Relaxed structures from a DFT study of the As vacancy at the As core of the 30° Shockley partial in GaAs (F-43m)

They can include metastable forms and reference structures, such as a clean host or a free molecule. Learned potentials proposed many of the starting structures, and made any amorphous part.

The defect in the dipole's cell (As287Ga288, charge +1), relaxed in r2SCAN:
575
Lattice="21.4436 -19.6645 0.9696 20.3312 19.6645 -0.8532 0 0 16.0337" pbc="T T T"
As 12.496 9.408 -0.362
Ga 28.725 10.223 -0.281
As 17.194 6.13 -0.186
As 24.153 6.122 -0.151
Ga 19.518 6.939 -0.152
Ga 26.46 6.935 -0.203
As 19.488 9.391 -0.161
As 26.428 9.389 -0.203
Ga 14.832 10.217 -0.232
Ga 21.804 10.202 -0.153
As 14.856 12.677 -0.204
Ga 24.221 3.669 -0.099
As 21.801 12.657 -0.114
Ga 17.187 13.489 -0.127
Ga 24.108 13.469 -0.134
As 24.12 15.923 -0.058
As 17.25 15.944 -0.039
Ga 19.578 16.779 -0.007
As 12.822 -0.453 0.099
Ga 12.986 -2.917 0.23
Ga 26.862 -2.859 0.233
As 31.643 -3.586 0.394
Ga 10.719 -6.264 0.467
Ga 31.624 -6.067 0.495
As 10.733 -3.811 0.514
As 8.393 -7.001 0.612
Ga 6.072 -2.904 0.8
Ga 33.999 -2.807 0.864
Ga 3.851 0.446 1.003
As 6.082 -0.448 1.054
As 41.224 -0.423 1.116
Ga 38.932 0.412 1.17
As 4.22 2.881 1.223
As 34.165 -0.366 1.285
Ga 6.593 3.658 1.317
As 6.644 6.124 1.379
Ga 34.489 3.748 1.508
As 34.526 6.191 1.537
As 9.35 -0.543 1.619
Ga 8.985 6.927 1.559
Ga 11.329 10.256 1.617
As 11.42 2.802 1.708
As 32.191 2.994 1.677
As 13.687 6.13 1.721
Ga 29.909 6.994 1.674
As 29.891 9.437 1.699
Ga 13.733 3.676 1.802
As 27.623 6.134 1.792
Ga 16.017 6.946 1.804
As 16 9.402 1.785
As 22.96 9.385 1.847
Ga 18.326 10.212 1.841
Ga 25.268 10.196 1.811
As 25.258 12.648 1.848
As 18.428 2.857 1.903
As 25.383 2.854 1.908
Ga 20.745 3.668 1.915
Ga 27.681 3.676 1.85
As 20.679 6.12 1.861
Ga 22.993 6.932 1.854
As 18.337 12.668 1.88
Ga 20.656 13.485 1.902
As 23.218 -0.422 2.038
As 30.045 -0.409 1.954
Ga 18.544 0.409 2.037
Ga 25.52 0.401 2.004
As 20.701 15.942 1.99
Ga 23.012 16.776 1.982
As 16.228 -0.414 2.067
Ga 11.537 0.359 2.05
As 18.73 -16.788 2.214
Ga 21.041 -15.956 2.185
As 21.043 -3.686 2.179
Ga 16.392 -2.866 2.192
Ga 23.357 -2.873 2.184
As 21.107 -13.502 2.256
Ga 16.498 -12.67 2.313
Ga 23.426 -12.684 2.268
As 16.503 -10.219 2.332
As 23.451 -10.229 2.289
Ga 18.812 -9.406 2.287
Ga 25.776 -9.418 2.335
As 18.789 -6.952 2.264
As 25.769 -6.961 2.303
Ga 14.15 -6.144 2.334
Ga 21.102 -6.139 2.25
As 14.092 -3.685 2.277
As 28.053 -3.68 2.281
Ga 30.374 -2.821 2.32
Ga 28.094 -6.136 2.375
Ga 9.473 -2.834 2.429
Ga 32.172 0.653 2.38
As 30.451 -10.262 2.482
Ga 11.869 -9.428 2.458
As 11.853 -6.974 2.487
As 32.794 -6.934 2.535
Ga 7.227 -6.206 2.637
As 7.24 -3.766 2.716
Ga 35.135 -6.148 2.759
As 35.19 -3.691 2.847
Ga 37.545 -2.888 2.945
Ga 7.532 0.4 2.937
As 2.809 -0.424 3.022
Ga 0.529 0.424 3.061
As 37.792 -0.435 3.158
Ga 35.508 0.367 3.25
As 7.778 2.834 3.329
As 35.617 2.857 3.463
Ga 10.148 3.602 3.62
As 10.163 6.082 3.598
Ga 33.377 6.995 3.558
As 12.495 9.411 3.649
Ga 31.085 3.846 3.691
As 31.051 6.262 3.681
Ga 12.492 6.939 3.699
Ga 28.735 10.218 3.725
As 14.923 2.856 3.837
As 28.842 2.86 3.842
As 17.19 6.126 3.823
Ga 26.465 6.943 3.802
As 19.489 9.392 3.846
As 26.431 9.395 3.802
Ga 14.828 10.224 3.777
As 14.847 12.685 3.809
As 21.916 2.851 3.927
Ga 17.251 3.674 3.888
Ga 24.22 3.667 3.906
As 24.159 6.121 3.855
Ga 19.513 6.938 3.858
Ga 21.806 10.206 3.855
As 21.812 12.663 3.893
Ga 17.178 13.49 3.887
Ga 24.122 13.483 3.87
As 19.747 -0.418 4.032
Ga 15.016 0.41 4.048
Ga 22.05 0.4 4.025
Ga 28.915 0.379 3.978
As 17.231 15.945 3.983
As 24.164 15.942 3.952
Ga 19.556 16.777 4.01
As 12.688 -0.429 4.127
As 26.629 -0.424 4.051
As 22.18 -16.781 4.185
Ga 17.578 -15.963 4.236
Ga 24.508 -15.949 4.202
As 17.568 -3.687 4.192
As 24.532 -3.695 4.212
Ga 19.872 -2.868 4.167
Ga 26.85 -2.868 4.248
As 17.64 -13.505 4.3
As 24.584 -13.496 4.277
Ga 19.949 -12.683 4.268
Ga 26.918 -12.691 4.342
As 19.966 -10.227 4.289
Ga 15.347 -9.408 4.343
Ga 22.283 -9.412 4.289
As 15.323 -6.957 4.322
As 22.267 -6.958 4.264
Ga 17.628 -6.14 4.265
Ga 24.588 -6.148 4.291
Ga 12.911 -2.87 4.278
As 13.046 -10.23 4.429
As 26.953 -10.229 4.352
As 29.3 -6.934 4.406
As 31.661 -3.582 4.4
Ga 29.286 -9.407 4.458
Ga 10.654 -6.116 4.477
Ga 31.63 -6.065 4.5
As 10.605 -3.636 4.467
As 8.381 -6.998 4.616
Ga 6.143 -2.901 4.759
Ga 34.041 -2.843 4.858
As 6.358 -0.44 4.925
Ga 32.257 0.649 4.864
Ga 4.056 0.427 4.99
As 41.147 -0.424 5.157
Ga 38.86 0.417 5.218
As 4.237 2.883 5.225
As 34.382 -0.429 5.281
Ga 6.58 3.699 5.301
As 6.642 6.152 5.387
Ga 34.511 3.754 5.486
As 34.534 6.196 5.541
As 32.229 2.975 5.64
Ga 8.983 6.942 5.56
Ga 11.329 10.263 5.624
As 11.38 2.793 5.704
As 13.678 6.12 5.73
Ga 29.903 7 5.712
As 29.89 9.438 5.717
Ga 13.719 3.659 5.804
Ga 27.671 3.68 5.828
As 27.617 6.136 5.8
Ga 16.012 6.94 5.811
As 15.999 9.397 5.79
Ga 18.326 10.209 5.847
Ga 25.268 10.193 5.818
As 30.242 -0.351 5.948
As 18.44 2.858 5.905
As 25.375 2.852 5.916
Ga 20.753 3.67 5.921
As 20.683 6.122 5.866
Ga 22.996 6.932 5.858
As 22.96 9.384 5.854
As 25.254 12.643 5.858
As 18.342 12.665 5.884
Ga 20.66 13.486 5.906
As 16.293 -0.42 6.012
Ga 18.587 0.409 6.014
Ga 25.482 0.399 6.038
As 20.71 15.942 5.99
Ga 23.021 16.781 5.973
As 23.19 -0.426 6.056
As 18.714 -16.785 6.228
Ga 21.028 -15.953 6.198
As 14.112 -3.709 6.249
As 21.038 -3.688 6.186
Ga 16.404 -2.87 6.184
Ga 23.351 -2.876 6.194
Ga 11.609 0.383 6.215
As 21.101 -13.498 6.267
Ga 16.504 -12.666 6.318
Ga 23.42 -12.675 6.28
As 16.503 -10.216 6.339
As 23.451 -10.22 6.299
Ga 18.813 -9.406 6.297
Ga 25.778 -9.409 6.345
As 18.788 -6.953 6.273
As 25.777 -6.951 6.311
Ga 14.157 -6.161 6.328
Ga 21.1 -6.141 6.26
As 28.075 -3.66 6.285
Ga 30.401 -2.784 6.318
Ga 11.872 -9.44 6.434
As 11.859 -6.996 6.417
Ga 28.105 -6.121 6.382
As 30.451 -10.251 6.491
As 32.791 -6.928 6.547
Ga 7.222 -6.216 6.643
Ga 9.517 -3 6.606
As 7.223 -3.776 6.735
Ga 35.131 -6.144 6.78
As 35.176 -3.686 6.884
Ga 37.526 -2.875 6.968
As 2.858 -0.417 6.964
Ga 0.573 0.424 7.024
Ga 7.331 0.436 7.02
As 9.509 -0.608 7.25
As 37.71 -0.416 7.221
Ga 35.412 0.446 7.344
As 7.751 2.857 7.316
As 35.6 2.906 7.485
Ga 10.14 3.616 7.615
As 10.155 6.092 7.603
Ga 33.371 6.99 7.565
Ga 31.085 3.725 7.677
As 31.07 6.178 7.68
Ga 12.49 6.943 7.702
As 12.496 9.413 7.655
Ga 28.723 10.216 7.732
As 14.954 2.859 7.833
As 28.813 2.883 7.84
As 17.2 6.136 7.828
Ga 26.459 6.932 7.813
As 26.426 9.384 7.811
Ga 14.832 10.221 7.783
As 14.857 12.68 7.814
Ga 28.997 0.438 7.912
As 21.916 2.85 7.938
Ga 17.27 3.687 7.887
Ga 24.222 3.668 7.916
As 24.153 6.12 7.864
Ga 19.522 6.944 7.864
As 19.491 9.396 7.855
Ga 21.807 10.206 7.862
As 21.805 12.661 7.902
Ga 17.189 13.491 7.891
Ga 24.113 13.475 7.875
As 19.734 -0.418 8.048
As 26.695 -0.412 8.028
Ga 15.22 0.421 8.022
Ga 22.034 0.398 8.045
As 17.252 15.946 7.981
As 24.134 15.93 7.957
Ga 19.582 16.78 8.014
As 12.976 -0.458 8.086
As 22.186 -16.78 8.186
Ga 24.511 -15.948 8.2
As 17.565 -3.689 8.198
As 24.54 -3.688 8.218
Ga 19.87 -2.868 8.176
Ga 26.86 -2.86 8.249
Ga 17.579 -15.957 8.254
As 17.639 -13.499 8.312
As 24.585 -13.495 8.281
Ga 19.95 -12.682 8.281
As 19.969 -10.225 8.299
Ga 22.286 -9.41 8.301
As 15.316 -6.963 8.33
As 22.271 -6.955 8.273
Ga 17.623 -6.143 8.274
Ga 24.593 -6.143 8.299
Ga 12.988 -2.917 8.269
Ga 26.916 -12.684 8.35
As 13.029 -10.223 8.436
As 26.951 -10.224 8.365
Ga 15.339 -9.416 8.352
As 29.295 -6.932 8.417
As 31.643 -3.583 8.412
Ga 29.283 -9.404 8.468
Ga 10.726 -6.309 8.469
Ga 31.623 -6.063 8.512
As 10.759 -3.899 8.464
As 8.392 -7.013 8.616
Ga 6.094 -2.903 8.753
Ga 33.999 -2.805 8.882
As 6.148 -0.433 8.961
Ga 3.909 0.445 9.024
As 41.236 -0.423 9.153
Ga 38.941 0.413 9.199
As 4.219 2.888 9.236
As 34.162 -0.363 9.302
Ga 6.574 3.693 9.303
As 6.637 6.147 9.4
Ga 34.488 3.749 9.526
As 34.525 6.193 9.554
Ga 8.979 6.94 9.568
Ga 11.329 10.26 9.632
As 11.44 2.83 9.673
As 32.19 2.995 9.695
As 13.697 6.141 9.73
Ga 29.908 6.99 9.691
As 29.892 9.431 9.713
As 9.603 -0.615 9.776
Ga 13.76 3.69 9.795
As 27.622 6.131 9.809
Ga 16.027 6.955 9.817
As 16.006 9.408 9.801
Ga 25.272 10.197 9.824
As 18.442 2.86 9.914
As 25.382 2.853 9.925
Ga 20.755 3.674 9.93
Ga 27.68 3.674 9.867
As 20.685 6.125 9.876
Ga 22.998 6.935 9.87
As 22.963 9.389 9.862
Ga 18.332 10.218 9.857
As 18.343 12.673 9.897
As 25.264 12.65 9.859
Ga 20.663 13.49 9.918
As 30.04 -0.408 9.971
Ga 11.784 0.422 9.997
Ga 25.518 0.4 10.021
As 20.715 15.947 10.008
Ga 23.03 16.778 9.991
As 16.322 -0.422 10.059
As 23.215 -0.422 10.055
Ga 18.61 0.413 10.053
As 18.731 -16.787 10.235
Ga 21.041 -15.957 10.207
As 21.044 -3.686 10.193
Ga 16.427 -2.875 10.205
Ga 23.357 -2.872 10.2
As 21.106 -13.502 10.277
Ga 16.497 -12.67 10.33
Ga 23.426 -12.685 10.291
As 16.502 -10.22 10.346
As 23.45 -10.229 10.311
Ga 18.811 -9.406 10.304
As 18.789 -6.953 10.279
As 25.768 -6.96 10.324
Ga 14.17 -6.17 10.348
Ga 21.102 -6.139 10.267
As 14.132 -3.715 10.279
As 28.05 -3.679 10.298
Ga 30.371 -2.821 10.337
Ga 25.775 -9.417 10.359
Ga 28.092 -6.135 10.394
Ga 9.542 -3.009 10.374
Ga 32.168 0.654 10.396
As 30.45 -10.252 10.5
Ga 11.879 -9.459 10.475
As 11.875 -7.014 10.482
As 32.794 -6.931 10.552
Ga 7.235 -6.213 10.634
As 7.253 -3.766 10.694
Ga 35.136 -6.147 10.776
Ga 7.534 0.409 10.827
As 35.19 -3.69 10.864
Ga 37.544 -2.888 10.963
As 2.876 -0.425 11.05
Ga 0.575 0.42 11.092
As 37.787 -0.435 11.176
Ga 35.504 0.369 11.268
As 7.8 2.828 11.293
As 35.616 2.859 11.481
Ga 10.162 3.609 11.579
As 10.167 6.084 11.605
Ga 33.378 6.99 11.581
Ga 31.083 3.845 11.709
As 31.05 6.261 11.7
Ga 12.498 6.941 11.705
As 12.497 9.411 11.664
Ga 28.738 10.213 11.74
As 14.946 2.864 11.841
As 17.199 6.134 11.837
Ga 26.467 6.943 11.819
As 26.433 9.396 11.818
Ga 14.83 10.225 11.792
As 14.848 12.686 11.825
As 21.919 2.853 11.946
As 28.841 2.86 11.859
Ga 17.274 3.684 11.9
Ga 24.223 3.669 11.924
As 24.161 6.123 11.872
Ga 19.522 6.944 11.873
As 19.495 9.398 11.863
Ga 21.813 10.211 11.871
As 21.82 12.669 11.909
Ga 17.18 13.49 11.903
Ga 24.133 13.487 11.879
As 12.853 -0.459 12.046
Ga 15.166 0.424 12.029
Ga 28.911 0.379 11.996
As 17.234 15.945 11.999
As 24.184 15.949 11.964
Ga 19.56 16.775 12.024
As 19.762 -0.416 12.069
As 26.625 -0.423 12.07
Ga 22.061 0.402 12.053
As 22.192 -16.782 12.206
Ga 24.52 -15.957 12.22
As 17.584 -3.691 12.213
As 24.53 -3.693 12.231
Ga 19.887 -2.867 12.188
Ga 17.577 -15.962 12.255
As 17.638 -13.503 12.319
As 24.588 -13.503 12.3
Ga 19.948 -12.683 12.286
As 19.965 -10.226 12.308
Ga 22.281 -9.411 12.308
As 15.332 -6.967 12.343
As 22.265 -6.956 12.283
Ga 17.636 -6.144 12.286
Ga 24.587 -6.146 12.311
Ga 12.998 -2.914 12.289
Ga 26.848 -2.867 12.267
Ga 26.922 -12.7 12.371
As 26.954 -10.235 12.379
Ga 15.351 -9.418 12.363
As 29.298 -6.935 12.425
As 10.68 -3.688 12.432
As 31.659 -3.583 12.417
As 13.048 -10.236 12.456
Ga 29.285 -9.408 12.479
Ga 10.689 -6.199 12.476
Ga 31.629 -6.065 12.518
As 8.386 -6.996 12.626
Ga 6.171 -2.906 12.737
Ga 34.038 -2.844 12.874
Ga 32.253 0.649 12.88
As 6.548 -0.464 12.963
Ga 4.154 0.407 13.029
As 41.151 -0.425 13.164
Ga 38.862 0.417 13.23
As 4.268 2.866 13.242
As 34.377 -0.43 13.297
Ga 6.62 3.643 13.314
As 6.66 6.111 13.41
Ga 34.509 3.753 13.505
As 34.534 6.195 13.564
Ga 8.991 6.927 13.578
Ga 11.329 10.257 13.641
As 11.377 2.828 13.707
As 32.227 2.974 13.658
As 13.681 6.128 13.744
Ga 29.904 7.002 13.73
As 29.89 9.442 13.737
Ga 13.762 3.674 13.819
Ga 27.672 3.681 13.846
As 27.618 6.138 13.818
Ga 16.021 6.941 13.827
As 16 9.398 13.807
Ga 25.274 10.192 13.836
As 18.441 2.86 13.925
As 25.376 2.854 13.935
Ga 20.756 3.672 13.94
As 20.685 6.124 13.884
Ga 22.999 6.934 13.876
As 22.963 9.388 13.871
Ga 18.328 10.209 13.864
As 25.252 12.647 13.875
As 18.343 12.665 13.9
Ga 20.662 13.485 13.921
As 30.24 -0.352 13.965
As 20.715 15.941 14.003
Ga 23.027 16.779 13.985
As 16.292 -0.417 14.06
As 23.191 -0.424 14.085
Ga 18.593 0.412 14.051
Ga 25.483 0.4 14.061
Ga 12.043 0.536 14.06
As 18.717 -16.785 14.245
Ga 21.033 -15.954 14.216
As 21.04 -3.687 14.211
Ga 16.432 -2.869 14.206
Ga 23.352 -2.874 14.215
As 21.102 -13.499 14.284
Ga 16.503 -12.667 14.338
Ga 23.421 -12.677 14.297
As 23.451 -10.222 14.317
Ga 18.812 -9.405 14.317
As 18.789 -6.952 14.296
As 25.777 -6.952 14.33
Ga 21.101 -6.139 14.28
As 14.142 -3.721 14.28
As 28.075 -3.661 14.303
Ga 30.4 -2.785 14.336
As 16.503 -10.216 14.362
Ga 25.778 -9.411 14.365
Ga 14.169 -6.178 14.35
Ga 28.105 -6.122 14.4
As 30.453 -10.263 14.508
Ga 11.875 -9.443 14.463
As 11.864 -6.992 14.459
Ga 9.536 -3.398 14.546
As 32.79 -6.933 14.563
Ga 7.226 -6.235 14.666
Ga 35.13 -6.146 14.796
As 7.188 -3.758 14.761
As 35.175 -3.688 14.899
Ga 37.525 -2.876 14.982
As 2.867 -0.421 14.959
Ga 0.575 0.425 15.023
As 37.705 -0.417 15.228
Ga 7.309 0.408 15.216
Ga 35.409 0.445 15.356
As 7.819 2.809 15.356
As 35.6 2.903 15.501
As 10.162 6.076 15.62
Ga 33.371 6.994 15.586
Ga 10.194 3.598 15.7
Ga 31.086 3.726 15.695
As 31.07 6.18 15.698
Ga 12.493 6.937 15.727
Ga 29 0.439 15.93
As 14.938 2.858 15.864
As 28.814 2.884 15.857
Ga 17.263 3.68 15.909
As 26.699 -0.412 16.047
Ga 15.134 0.413 16.044
As 21.914 2.851 15.958
As 19.721 -0.416 16.085
Ga 22.026 0.4 16.071
As 22.197 -16.782 16.2
Ga 24.527 -15.956 16.217
As 17.561 -3.684 16.231
As 24.542 -3.687 16.237
Ga 19.868 -2.867 16.201
Ga 17.578 -15.958 16.269
As 17.638 -13.5 16.329
As 24.59 -13.502 16.293
Ga 19.949 -12.682 16.296
As 19.969 -10.226 16.316
Ga 22.285 -9.409 16.317
As 22.273 -6.955 16.29
Ga 17.622 -6.139 16.296
Ga 24.594 -6.142 16.316
Ga 26.926 -12.704 16.367
As 26.955 -10.239 16.379
Ga 15.338 -9.413 16.375
As 15.314 -6.958 16.362
As 29.295 -6.939 16.433
As 13.028 -10.217 16.464
Ga 29.285 -9.412 16.484
